Relaxed structures from a DFT study of one Al atom on free-standing monolayer 1T-HfS2 with two S vacancies, one in each face and as close as they can be

They can include metastable forms and reference structures, such as a clean host or a free molecule. Learned potentials proposed many of the starting structures, and made any amorphous part.

A slab (AlHf16S30, net moment 1 μB), relaxed in r2SCAN+rVV10:
47
Lattice="14.5334 0 0 -7.2667 12.5863 0 0 0 17" pbc="T T F"
S -4.547 12.001 6.602
S -2.73 8.88 6.723
S -0.852 12.098 6.732
S 0.832 2.598 6.767
S 4.604 2.619 6.754
S 11.797 2.585 6.82
S -0.935 5.739 6.793
S 2.744 5.753 6.783
S 9.976 5.776 6.814
S 0.932 8.913 6.78
S 8.16 8.966 6.823
S 8.193 2.635 6.857
S 6.362 5.797 6.852
S 4.56 9.021 6.894
S 2.82 12.053 6.9
Hf 2.722 1.524 7.966
Hf -2.73 11.026 8.088
Hf 13.529 1.688 8.234
Hf 0.913 4.714 8.22
Hf 2.699 7.814 8.233
Hf -4.541 7.907 8.223
Hf -0.922 7.882 8.175
Hf 0.842 11.009 8.206
Hf -6.275 11.054 8.194
Hf 6.338 1.568 8.252
Hf 9.933 1.575 8.326
Hf 4.545 4.709 8.268
Hf 8.165 4.737 8.323
Hf -2.768 4.792 8.258
Hf 6.364 7.888 8.296
Hf 4.388 10.931 8.508
S 2.694 3.524 9.591
S -0.955 9.975 9.622
S 4.492 0.497 9.681
S 8.155 0.487 9.706
S 11.889 0.558 9.711
S -0.871 3.628 9.699
S 6.336 3.656 9.72
S 10.006 3.693 9.735
S 0.891 6.803 9.653
S 4.53 6.807 9.694
S -2.708 6.85 9.675
S 8.2 6.872 9.716
S -4.486 10.068 9.717
S 6.449 10.079 9.664
S 2.636 9.911 9.787
Al -4.909 12.389 10.398

A slab (AlHf16S30, net moment 1 μB), relaxed in r2SCAN+rVV10:
47
Lattice="14.5334 0 0 -7.2667 12.5863 0 0 0 17" pbc="T T F"
S 4.746 2.742 6.642
S 0.761 2.594 6.673
S -4.643 11.952 6.673
S -0.967 5.756 6.794
S 2.754 5.778 6.788
S -2.767 8.874 6.795
S 0.915 8.921 6.848
S -0.889 12.086 6.788
S 8.247 2.631 6.907
S 11.836 2.58 6.94
S 6.401 5.829 6.906
S 9.979 5.764 6.883
S 8.151 8.962 6.939
S 4.564 8.985 6.976
S 2.794 12.05 6.976
Hf 2.829 1.636 7.616
Hf 0.892 4.759 8.169
Hf -0.922 7.861 8.235
Hf -2.702 10.983 8.169
Hf 6.394 1.604 8.276
Hf -0.902 1.71 8.343
Hf 4.583 4.739 8.275
Hf -2.747 4.761 8.329
Hf -4.518 7.829 8.33
Hf 2.677 7.798 8.283
Hf -6.24 10.951 8.341
Hf 0.823 11.009 8.283
Hf 9.977 1.578 8.407
Hf 8.193 4.732 8.412
Hf 6.352 7.854 8.406
Hf 4.315 10.885 8.563
S 4.301 0.59 9.526
S 2.66 3.435 9.525
S 11.957 0.506 9.74
S 0.874 6.76 9.697
S -0.978 9.967 9.697
S 6.415 10.104 9.74
S 8.118 0.522 9.767
S 6.305 3.643 9.763
S -0.822 3.661 9.758
S 10.018 3.678 9.831
S -2.699 6.834 9.757
S 4.509 6.773 9.766
S 8.192 6.84 9.831
S -4.51 10.047 9.758
S 2.594 9.891 9.876
Al 2.032 1.179 10.358

A slab (AlHf16S30, net moment 1 μB), relaxed in r2SCAN+rVV10:
47
Lattice="14.5334 0 0 -7.2667 12.5863 0 0 0 17" pbc="T T F"
S 0.879 2.514 6.93
S 11.73 2.608 6.885
S 4.643 2.683 6.866
S -0.925 5.742 6.882
S 2.753 5.761 6.916
S 9.966 5.756 6.931
S -2.759 8.918 6.882
S 0.918 8.923 6.878
S 8.121 8.858 6.885
S 4.574 8.963 6.944
S -4.651 12.094 6.929
S -0.902 12.094 6.916
S 2.78 12.07 6.944
S 8.181 2.625 6.975
S 6.361 5.776 6.975
Hf 2.934 1.696 8.182
Hf 13.509 1.716 8.254
Hf 0.905 4.75 8.317
Hf -0.915 7.865 8.294
Hf 2.706 7.868 8.339
Hf 8.238 10.845 8.253
Hf -2.702 10.999 8.317
Hf 0.898 11 8.339
Hf 6.437 1.563 8.429
Hf 9.968 1.57 8.419
Hf 4.57 4.797 8.429
Hf 11.78 4.761 8.37
Hf 10.011 7.825 8.37
Hf 6.342 7.851 8.419
Hf 4.442 10.958 8.434
Hf 8.18 4.725 8.466
S 4.463 0.538 9.756
S -0.893 3.613 9.781
S 2.696 3.6 9.756
S -2.704 6.832 9.811
S 0.883 6.804 9.765
S -4.587 10.011 9.781
S -0.935 9.952 9.765
S 8.172 0.481 9.864
S 11.826 0.51 9.933
S 6.353 3.67 9.861
S 10.02 3.671 9.851
S 4.501 6.84 9.864
S 8.187 6.846 9.851
S 2.708 9.957 9.85
S 6.353 9.991 9.933
Al 6.79 12.313 10.134
